Relaxed structures: Im-3m W(110) on Im-3m Ta(110)

9 cells of W(110) on 8 of Ta(110), with [1-11] along [1-12]; the film is strained by −1.7% and −1.7% in the plane and +1.4% along its normal. The learned potential PET-MAD placed the film on the substrate, for up to three pairs of terminations. DFT then relaxed up to 6 Å on each side of the interface, with the rest of the substrate held and the rest of the film rigid, and the same atoms of each slab alone.

The interface (Ta40W54), relaxed in r2SCAN+rVV10:
94
Lattice="0 8.0687 0 -7.6072 -2.6896 0 0 0 36" pbc="T T F"
Ta -5.705 -0.003 6.57
Ta -2.852 -0.003 6.57
Ta -6.656 2.687 6.57
Ta -3.803 2.687 6.57
Ta -0.95 2.687 6.57
Ta -4.754 5.377 6.57
Ta -1.901 5.377 6.57
Ta 0.001 8.066 6.57
Ta -6.656 -1.346 8.775
Ta -4.754 1.344 8.775
Ta -1.901 1.344 8.775
Ta -5.705 4.034 8.775
Ta -2.852 4.034 8.775
Ta 0 4.034 8.775
Ta -3.803 6.723 8.775
Ta -0.951 6.723 8.775
Ta -5.705 0 11.14
Ta -2.853 0 11.14
Ta 0 0 11.14
Ta -6.656 2.69 11.14
Ta -3.804 2.69 11.14
Ta -0.951 2.69 11.14
Ta -4.755 5.379 11.14
Ta -1.902 5.379 11.14
Ta -6.64 -1.336 13.418
Ta -4.743 1.313 13.446
Ta -1.877 1.381 13.424
Ta -5.72 4.023 13.418
Ta -2.876 3.996 13.424
Ta -0.009 4.064 13.446
Ta -3.8 6.669 13.433
Ta -0.952 6.776 13.432
Ta -7.532 -2.486 15.815
Ta -5.543 -0.062 15.793
Ta -2.713 -0.023 15.773
Ta -3.922 2.466 15.796
Ta -6.813 2.746 15.794
Ta -0.829 2.908 15.796
Ta -4.826 5.17 15.815
Ta -2.036 5.398 15.773
W -6.236 -1.359 18.19
W -3.699 0.493 18.237
W -6.179 1.34 18.177
W -6.121 4.04 18.191
W -1.05 4.877 18.236
W -3.646 5.924 18.179
W -1.103 7.514 18.179
W -1.166 2.124 18.254
W -3.584 3.246 18.255
W -7.438 -2.26 20.475
W -4.917 -0.442 20.473
W -7.446 0.437 20.496
W -2.371 1.337 20.491
W -4.91 2.243 20.496
W -7.439 3.122 20.473
W -2.378 4.033 20.491
W -4.918 4.94 20.475
W -2.375 6.719 20.469
W -6.179 -1.352 22.75
W -3.644 0.439 22.75
W -6.178 1.34 22.75
W -1.105 2.235 22.748
W -3.644 3.134 22.748
W -6.177 4.032 22.75
W -1.105 4.931 22.75
W -3.645 5.825 22.743
W -1.104 7.613 22.743
W -7.446 -2.246 25.01
W -4.91 -0.453 25.01
W -7.446 0.444 25.01
W -2.374 1.34 25.01
W -4.91 2.237 25.01
W -7.446 3.133 25.01
W -2.374 4.03 25.01
W -4.91 4.926 25.01
W -2.374 6.719 25.01
W -6.174 -1.348 27.264
W -3.638 0.445 27.264
W -6.174 1.342 27.264
W -1.103 2.238 27.264
W -3.638 3.134 27.264
W -6.174 4.031 27.264
W -1.103 4.928 27.264
W -3.638 5.824 27.264
W -1.103 7.617 27.264
W -7.439 -2.245 29.449
W -4.904 -0.452 29.449
W -7.439 0.445 29.449
W -2.368 1.341 29.449
W -4.904 2.238 29.449
W -7.439 3.135 29.449
W -2.368 4.031 29.449
W -4.904 4.928 29.449
W -2.368 6.721 29.449

The strained slab of Im-3m W(110) alone (W54), relaxed in r2SCAN+rVV10:
54
Lattice="0 8.0687 0 -7.6072 -2.6896 0 0 0 25.6" pbc="T T F"
W -6.179 -1.352 7.205
W -3.643 0.441 7.205
W -6.179 1.338 7.205
W -1.107 2.234 7.205
W -3.643 3.131 7.205
W -6.179 4.027 7.205
W -1.107 4.924 7.205
W -3.643 5.82 7.205
W -1.107 7.613 7.205
W -7.447 -2.249 9.397
W -4.912 -0.456 9.397
W -7.447 0.441 9.397
W -2.376 1.337 9.397
W -4.912 2.234 9.397
W -7.447 3.13 9.397
W -2.376 4.027 9.397
W -4.912 4.923 9.397
W -2.376 6.716 9.397
W -6.18 -1.352 11.672
W -3.644 0.441 11.672
W -6.18 1.338 11.672
W -1.108 2.234 11.672
W -3.644 3.131 11.672
W -6.18 4.027 11.672
W -1.108 4.924 11.672
W -3.644 5.82 11.672
W -1.108 7.613 11.672
W -7.448 -2.248 13.934
W -4.912 -0.455 13.934
W -7.448 0.441 13.934
W -2.377 1.338 13.934
W -4.912 2.234 13.934
W -7.448 3.131 13.934
W -2.377 4.027 13.934
W -4.912 4.924 13.934
W -2.377 6.717 13.934
W -6.176 -1.35 16.188
W -3.641 0.443 16.188
W -6.176 1.339 16.188
W -1.105 2.236 16.188
W -3.641 3.132 16.188
W -6.176 4.029 16.188
W -1.105 4.925 16.188
W -3.641 5.822 16.188
W -1.105 7.615 16.188
W -7.442 -2.247 18.374
W -4.906 -0.454 18.374
W -7.442 0.443 18.374
W -2.37 1.339 18.374
W -4.906 2.236 18.374
W -7.442 3.132 18.374
W -2.37 4.029 18.374
W -4.906 4.925 18.374
W -2.37 6.718 18.374
